Relaxed structures from a DFT study of Pt(CH3) adsorbed on Pt(111)

They can include metastable forms and reference structures, such as a clean host or a free molecule. Learned potentials proposed many of the starting structures, and made any amorphous part.

A slab (CH3Pt77), relaxed in rev-vdW-DF2 with the first 38 atoms held:
81
Lattice="12.1874 0 0 -6.0937 10.5546 0 0 0 25" pbc="T T F"
Pt 0 0 6
Pt 4.811 0.555 6
Pt 9.622 1.111 6
Pt 2.245 1.667 6
Pt 7.056 2.222 6
Pt -0.321 2.777 6
Pt 4.49 3.333 6
Pt 9.301 3.889 6
Pt 1.924 4.444 6
Pt 6.735 5 6
Pt -0.641 5.555 6
Pt 4.169 6.111 6
Pt -3.207 6.666 6
Pt 1.604 7.222 6
Pt 6.414 7.777 6
Pt -0.962 8.333 6
Pt 3.849 8.888 6
Pt -3.528 9.444 6
Pt 1.283 9.999 6
Pt 3.207 0.37 8.283
Pt 8.018 0.926 8.283
Pt 0.641 1.481 8.283
Pt 5.452 2.037 8.283
Pt 10.263 2.592 8.283
Pt 2.886 3.148 8.283
Pt 7.697 3.703 8.283
Pt 0.321 4.259 8.283
Pt 5.132 4.814 8.283
Pt -2.245 5.37 8.283
Pt 2.566 5.925 8.283
Pt 7.377 6.481 8.283
Pt 0 7.036 8.283
Pt 4.811 7.592 8.283
Pt -2.566 8.147 8.283
Pt 2.245 8.703 8.283
Pt -5.132 9.258 8.283
Pt -0.321 9.814 8.283
Pt 4.49 10.369 8.283
Pt 1.613 0.18 10.541
Pt 11.234 1.296 10.534
Pt 1.295 2.961 10.541
Pt -1.275 4.065 10.533
Pt 8.338 5.173 10.543
Pt 0.968 5.742 10.534
Pt 5.771 6.287 10.542
Pt -1.606 6.845 10.533
Pt 3.204 7.408 10.535
Pt -4.17 7.952 10.535
Pt 0.638 8.52 10.542
Pt 5.453 9.071 10.538
Pt 2.887 10.188 10.541
Pt 6.411 0.747 10.562
Pt 3.863 1.849 10.563
Pt 8.656 2.402 10.557
Pt 6.092 3.506 10.562
Pt 3.535 4.622 10.558
Pt -1.92 9.631 10.557
Pt 0.008 0 12.833
Pt 4.756 0.408 12.848
Pt 9.688 1.098 12.847
Pt 2.245 1.667 12.826
Pt 7.216 2.24 12.847
Pt -0.302 2.78 12.841
Pt 4.401 3.467 12.848
Pt 9.356 3.914 12.846
Pt 1.882 4.475 12.848
Pt 6.741 5.01 12.827
Pt -0.635 5.554 12.83
Pt 4.162 6.176 12.847
Pt -3.206 6.657 12.839
Pt 1.608 7.233 12.841
Pt 6.415 7.782 12.834
Pt -0.956 8.274 12.844
Pt 3.855 8.897 12.836
Pt -3.565 9.404 12.843
Pt 1.296 9.995 12.827
Pt 5.452 2.039 14.689
C 5.45 2.033 16.701
H 6.076 1.19 17.033
H 4.408 1.91 17.034
H 5.867 2.995 17.039

A slab (CH3Pt77), relaxed in rev-vdW-DF2 with the first 38 atoms held:
81
Lattice="12.1874 0 0 -6.0937 10.5546 0 0 0 25" pbc="T T F"
Pt 0 0 6
Pt 4.811 0.555 6
Pt 9.622 1.111 6
Pt 2.245 1.667 6
Pt 7.056 2.222 6
Pt -0.321 2.777 6
Pt 4.49 3.333 6
Pt 9.301 3.889 6
Pt 1.924 4.444 6
Pt 6.735 5 6
Pt -0.641 5.555 6
Pt 4.169 6.111 6
Pt -3.207 6.666 6
Pt 1.604 7.222 6
Pt 6.414 7.777 6
Pt -0.962 8.333 6
Pt 3.849 8.888 6
Pt -3.528 9.444 6
Pt 1.283 9.999 6
Pt 3.207 0.37 8.283
Pt 8.018 0.926 8.283
Pt 0.641 1.481 8.283
Pt 5.452 2.037 8.283
Pt 10.263 2.592 8.283
Pt 2.886 3.148 8.283
Pt 7.697 3.703 8.283
Pt 0.321 4.259 8.283
Pt 5.132 4.814 8.283
Pt -2.245 5.37 8.283
Pt 2.566 5.925 8.283
Pt 7.377 6.481 8.283
Pt 0 7.036 8.283
Pt 4.811 7.592 8.283
Pt -2.566 8.147 8.283
Pt 2.245 8.703 8.283
Pt -5.132 9.258 8.283
Pt -0.321 9.814 8.283
Pt 4.49 10.369 8.283
Pt 1.601 0.188 10.542
Pt 6.415 0.739 10.538
Pt 3.849 1.856 10.541
Pt 8.669 2.403 10.541
Pt 6.103 3.518 10.534
Pt 8.351 5.183 10.542
Pt 5.781 6.287 10.533
Pt 3.207 7.395 10.543
Pt -4.164 7.964 10.534
Pt 0.639 8.51 10.542
Pt 5.45 9.067 10.533
Pt -1.927 9.63 10.535
Pt 2.887 10.174 10.535
Pt 11.23 1.299 10.558
Pt 1.279 2.969 10.562
Pt -1.269 4.071 10.563
Pt 3.525 4.625 10.557
Pt 0.961 5.728 10.562
Pt -1.596 6.844 10.558
Pt 4.817 0.565 12.836
Pt 9.585 1.073 12.843
Pt 2.258 1.663 12.827
Pt 7.065 2.223 12.833
Pt -0.374 2.631 12.85
Pt 4.558 3.32 12.846
Pt 9.302 3.889 12.827
Pt 2.087 4.462 12.845
Pt 6.755 5.003 12.842
Pt -0.731 5.69 12.848
Pt 4.225 6.137 12.846
Pt -3.249 6.698 12.848
Pt 1.61 7.233 12.827
Pt 6.421 7.776 12.83
Pt -0.97 8.399 12.847
Pt 3.85 8.88 12.839
Pt -3.523 9.456 12.841
Pt 1.284 10.004 12.835
Pt 6.1 10.498 12.845
Pt 0.327 4.269 14.688
C 0.366 4.303 16.7
H 0.997 3.465 17.036
H 0.791 5.27 17.009
H -0.67 4.189 17.057

A slab (CH3Pt77), relaxed in rev-vdW-DF2 with the first 38 atoms held:
81
Lattice="12.1874 0 0 -6.0937 10.5546 0 0 0 25" pbc="T T F"
Pt 0 0 6
Pt 4.811 0.555 6
Pt 9.622 1.111 6
Pt 2.245 1.667 6
Pt 7.056 2.222 6
Pt -0.321 2.777 6
Pt 4.49 3.333 6
Pt 9.301 3.889 6
Pt 1.924 4.444 6
Pt 6.735 5 6
Pt -0.641 5.555 6
Pt 4.169 6.111 6
Pt -3.207 6.666 6
Pt 1.604 7.222 6
Pt 6.414 7.777 6
Pt -0.962 8.333 6
Pt 3.849 8.888 6
Pt -3.528 9.444 6
Pt 1.283 9.999 6
Pt 3.207 0.37 8.283
Pt 8.018 0.926 8.283
Pt 0.641 1.481 8.283
Pt 5.452 2.037 8.283
Pt 10.263 2.592 8.283
Pt 2.886 3.148 8.283
Pt 7.697 3.703 8.283
Pt 0.321 4.259 8.283
Pt 5.132 4.814 8.283
Pt -2.245 5.37 8.283
Pt 2.566 5.925 8.283
Pt 7.377 6.481 8.283
Pt 0 7.036 8.283
Pt 4.811 7.592 8.283
Pt -2.566 8.147 8.283
Pt 2.245 8.703 8.283
Pt -5.132 9.258 8.283
Pt -0.321 9.814 8.283
Pt 4.49 10.369 8.283
Pt 6.415 0.745 10.541
Pt 11.235 1.292 10.541
Pt 8.668 2.407 10.534
Pt -1.271 4.072 10.541
Pt 8.346 5.176 10.533
Pt 5.773 6.284 10.543
Pt -1.598 6.853 10.534
Pt 3.205 7.399 10.542
Pt -4.172 7.956 10.533
Pt 0.638 8.519 10.535
Pt 5.452 9.063 10.535
Pt -1.928 9.632 10.542
Pt 2.887 10.182 10.538
Pt 1.608 0.188 10.558
Pt 3.845 1.858 10.562
Pt 1.297 2.96 10.563
Pt 6.09 3.514 10.557
Pt 3.526 4.617 10.562
Pt 0.969 5.733 10.558
Pt 4.823 0.552 12.827
Pt 9.63 1.112 12.833
Pt 2.191 1.52 12.848
Pt 7.122 2.209 12.847
Pt -0.321 2.778 12.826
Pt 4.65 3.351 12.847
Pt 9.319 3.892 12.841
Pt 1.834 4.579 12.847
Pt 6.789 5.026 12.846
Pt -0.684 5.587 12.848
Pt 4.175 6.122 12.827
Pt -3.201 6.665 12.83
Pt 1.595 7.288 12.847
Pt 6.415 7.769 12.839
Pt -0.958 8.345 12.841
Pt 3.849 8.893 12.834
Pt -3.522 9.386 12.845
Pt 1.288 10.009 12.836
Pt 6.057 10.516 12.843
Pt 2.884 3.156 14.689
C 2.879 3.177 16.701
H 3.504 2.337 17.044
H 1.836 3.06 17.034
H 3.296 4.143 17.027

A slab (CH3Pt77), relaxed in rev-vdW-DF2 with the first 38 atoms held:
81
Lattice="12.1874 0 0 -6.0937 10.5546 0 0 0 25" pbc="T T F"
Pt 0 0 6
Pt 4.811 0.555 6
Pt 9.622 1.111 6
Pt 2.245 1.667 6
Pt 7.056 2.222 6
Pt -0.321 2.777 6
Pt 4.49 3.333 6
Pt 9.301 3.889 6
Pt 1.924 4.444 6
Pt 6.735 5 6
Pt -0.641 5.555 6
Pt 4.169 6.111 6
Pt -3.207 6.666 6
Pt 1.604 7.222 6
Pt 6.414 7.777 6
Pt -0.962 8.333 6
Pt 3.849 8.888 6
Pt -3.528 9.444 6
Pt 1.283 9.999 6
Pt 3.207 0.37 8.283
Pt 8.018 0.926 8.283
Pt 0.641 1.481 8.283
Pt 5.452 2.037 8.283
Pt 10.263 2.592 8.283
Pt 2.886 3.148 8.283
Pt 7.697 3.703 8.283
Pt 0.321 4.259 8.283
Pt 5.132 4.814 8.283
Pt -2.245 5.37 8.283
Pt 2.566 5.925 8.283
Pt 7.377 6.481 8.283
Pt 0 7.036 8.283
Pt 4.811 7.592 8.283
Pt -2.566 8.147 8.283
Pt 2.245 8.703 8.283
Pt -5.132 9.258 8.283
Pt -0.321 9.814 8.283
Pt 4.49 10.369 8.283
Pt 1.6 0.187 10.535
Pt 6.414 0.731 10.535
Pt 11.222 1.299 10.542
Pt 3.849 1.85 10.538
Pt 1.283 2.967 10.541
Pt 6.103 3.514 10.541
Pt 3.537 4.629 10.534
Pt 5.785 6.295 10.541
Pt 3.215 7.398 10.533
Pt 0.641 8.506 10.543
Pt 5.457 9.075 10.534
Pt -1.927 9.621 10.542
Pt 2.884 10.178 10.533
Pt 8.664 2.41 10.557
Pt -1.287 4.08 10.562
Pt 8.353 5.183 10.563
Pt 0.959 5.736 10.557
Pt -1.605 6.839 10.562
Pt -4.162 7.955 10.558
Pt 0.004 0.013 12.841
Pt 4.811 0.561 12.834
Pt 9.627 1.054 12.845
Pt 2.251 1.677 12.836
Pt 7.019 2.184 12.843
Pt -0.309 2.775 12.827
Pt 4.498 3.334 12.833
Pt 9.246 3.742 12.848
Pt 1.99 4.432 12.847
Pt 6.735 5.001 12.826
Pt -0.481 5.574 12.846
Pt 4.188 6.114 12.841
Pt -3.297 6.801 12.848
Pt 1.658 7.249 12.846
Pt 6.372 7.809 12.848
Pt -0.956 8.344 12.827
Pt 3.855 8.888 12.83
Pt -3.536 9.51 12.847
Pt 1.284 9.991 12.839
Pt -2.245 5.377 14.689
C -2.243 5.392 16.702
H -1.617 4.552 17.042
H 8.902 5.274 17.038
H -1.825 6.357 17.029
